Relaxed surfaces of Li2PbCl6 (R-3)

Miller indices refer to the conventional cell with roughly a = 6.5 Å, c = 17.4 Å. A slab's termination, or an adsorbate's site, needn't be the most stable one. Unless it was free, the lattice is the bulk crystal's, which may come from another functional.

A (0001) slab (18 Cl, 6 Li and 3 Pb atoms), relaxed in r2SCAN+rVV10:
27
Lattice="6.3697 0 0 -3.1849 5.5164 0 0 0 28.9655" pbc="T T F"
Cl -1.052 1.829 7.195
Cl 2.127 3.691 7.195
Cl -1.075 5.512 7.195
Pb 0 0 8.616
Li 3.185 1.839 8.613
Li 0 3.678 8.618
Cl 4.259 0.008 10.038
Cl 1.063 1.824 10.038
Cl 4.233 3.684 10.038
Cl -1.066 1.854 13.062
Cl 2.112 3.666 13.062
Cl -1.046 5.513 13.062
Li 0 0 14.475
Li 3.185 1.839 14.491
Pb 0 3.678 14.483
Cl 1.046 1.842 15.903
Cl -2.112 3.69 15.903
Cl 1.066 5.501 15.903
Cl 2.122 0.015 18.928
Cl 5.296 1.83 18.928
Cl 2.137 3.671 18.928
Pb 3.185 1.839 20.349
Li 0 3.678 20.348
Li 0 0 20.353
Cl 4.236 0.01 21.771
Cl 1.075 1.843 21.771
Cl 4.243 3.664 21.771

A (10-17) slab (30 Cl, 10 Li and 5 Pb atoms), relaxed in r2SCAN+rVV10:
45
Lattice="6.3697 0 0 -3.1849 14.1395 0 0 0 27.6489" pbc="T T F"
Cl -1.938 12.977 7.296
Cl 4.33 0.618 7.897
Li 0.038 12.749 8.65
Cl 1.09 2.201 8.712
Pb -3.151 14.063 9.222
Cl 4.26 3.952 9.467
Cl 2.03 11.891 9.704
Li 3.213 1.696 10.008
Cl 1.087 5.601 10.219
Cl -1.072 13.565 10.627
Li 0.018 3.309 10.752
Cl 4.246 7.284 10.98
Cl 5.323 1.053 11.257
Pb 3.198 5.025 11.516
Cl 1.056 8.983 11.76
Cl 2.155 2.771 12.064
Li 0.008 6.695 12.276
Cl -2.114 10.628 12.534
Cl 5.308 4.443 12.813
Li 3.189 8.369 13.051
Cl 1.046 12.302 13.308
Cl 2.132 6.101 13.562
Pb 0 10.043 13.824
Cl -2.132 13.986 14.087
Cl -1.046 7.784 14.34
Li 3.181 11.717 14.598
Cl 4.247 1.504 14.836
Cl 2.114 9.459 15.115
Li -0.008 13.392 15.373
Cl 1.029 3.176 15.585
Cl -1.056 11.103 15.889
Pb -0.013 0.922 16.133
Cl 4.231 4.894 16.392
Cl 2.124 12.802 16.669
Li 3.167 2.638 16.897
Cl 1.072 6.521 17.021
Cl 2.098 0.346 17.43
Li -0.029 4.251 17.641
Cl 4.34 8.196 17.945
Cl 5.294 1.995 18.182
Pb 3.151 6.023 18.426
Cl 2.095 3.746 18.936
Li -0.038 7.337 18.999
Cl -1.145 5.329 19.752
Cl 1.938 7.11 20.353

A (01-15) slab (24 Cl, 8 Li and 4 Pb atoms), relaxed in r2SCAN+rVV10:
36
Lattice="6.3697 0 0 3.1849 10.8986 0 0 0 27.6738" pbc="T T F"
Cl 5.155 10.31 7.284
Cl 8.429 8.621 8.133
Li 3.17 10.709 8.593
Cl 5.291 7.173 9.152
Pb 6.355 9.498 9.349
Cl 4.372 0.808 9.54
Cl 2.131 5.531 10.143
Li 3.173 7.85 10.372
Cl 4.274 10.197 10.661
Cl 5.293 4.003 11.134
Li 6.362 6.348 11.317
Cl 7.42 8.648 11.52
Cl 2.12 2.46 12.13
Pb 3.178 4.763 12.335
Cl 4.237 7.064 12.555
Cl 5.323 0.904 13.154
Li 6.367 3.231 13.338
Cl 7.434 5.547 13.515
Cl 5.305 10.247 14.159
Li 3.187 1.665 14.336
Cl 4.232 3.992 14.52
Cl 8.502 8.73 15.119
Pb 6.376 0.133 15.339
Cl 1.065 2.436 15.544
Cl 5.32 7.146 16.154
Li 6.377 9.446 16.356
Cl 4.261 0.893 16.539
Cl 2.095 5.597 17.013
Li 3.197 7.944 17.302
Cl 4.239 10.263 17.53
Cl 5.183 4.088 18.134
Pb 6.384 6.297 18.324
Cl 7.449 8.622 18.522
Li 3.2 5.086 19.081
Cl 4.31 7.174 19.54
Cl 7.585 5.485 20.389

A (10-14) slab (24 Cl, 8 Li and 4 Pb atoms), relaxed in r2SCAN+rVV10:
36
Lattice="6.3697 0 0 0 9.3994 0 0 0 29.2184" pbc="T T F"
Cl 1.238 8.771 7.262
Cl 4.32 0.947 8.282
Li 3.215 8.218 8.528
Cl 5.21 7.124 9.332
Pb 0.025 9.348 9.397
Cl 1.08 2.284 9.461
Li 3.201 1.47 10.599
Cl 4.243 3.794 10.624
Cl 2.105 8.522 10.637
Cl 5.315 0.544 11.646
Li 0.009 2.853 11.713
Cl 1.074 5.189 11.759
Cl 2.149 2.004 12.853
Pb 3.187 4.326 12.884
Cl 4.236 6.643 12.924
Cl 5.3 3.439 13.988
Li 0.001 5.756 14.023
Cl 1.064 8.09 14.087
Cl 2.121 4.86 15.131
Cl 4.255 0.112 15.23
Li 3.184 7.194 15.195
Cl 5.319 6.307 16.294
Pb 6.367 8.624 16.334
Cl 1.035 1.547 16.366
Li 3.176 0.697 17.505
Cl 2.111 7.76 17.46
Cl 4.24 3.006 17.572
Li 6.354 2.081 18.619
Cl 1.08 4.428 18.581
Cl 5.311 9.156 18.594
Cl 2.105 1.266 19.757
Pb 3.16 3.601 19.821
Cl 4.344 5.826 19.886
Li 6.34 4.732 20.691
Cl 5.235 2.604 20.936
Cl 1.947 4.179 21.957

A (0001) slab (24 Cl, 8 Li and 4 Pb atoms), relaxed in r2SCAN+rVV10 with the first 12 atoms held:
36
Lattice="6.3697 0 0 -3.1849 5.5164 0 0 0 34.818" pbc="T T F"
Li 0 0 14.477
Li 3.185 1.839 14.489
Pb 0 3.678 14.483
Cl 1.047 1.843 15.903
Cl -2.113 3.689 15.903
Cl 1.066 5.502 15.903
Cl 2.119 0.015 18.915
Cl 5.297 1.828 18.915
Cl 2.138 3.674 18.915
Li 0 0 20.341
Pb 3.185 1.839 20.335
Li 0 3.678 20.329
Cl -1.052 1.829 7.195
Cl 2.127 3.691 7.195
Cl -1.075 5.512 7.195
Pb 0 0 8.616
Li 3.185 1.839 8.613
Li 0 3.678 8.618
Cl 4.259 0.008 10.038
Cl 1.063 1.824 10.038
Cl 4.233 3.684 10.038
Cl -1.066 1.854 13.062
Cl 2.112 3.666 13.062
Cl -1.046 5.513 13.062
Cl 4.231 0.004 21.756
Cl 1.073 1.851 21.756
Cl 4.251 3.662 21.756
Cl -1.048 1.832 24.78
Cl 2.122 3.693 24.78
Cl -1.074 5.508 24.78
Pb 0 0 26.202
Li 3.185 1.839 26.2
Li 0 3.678 26.205
Cl 4.26 0.004 27.623
Cl 1.058 1.825 27.623
Cl 4.236 3.687 27.623
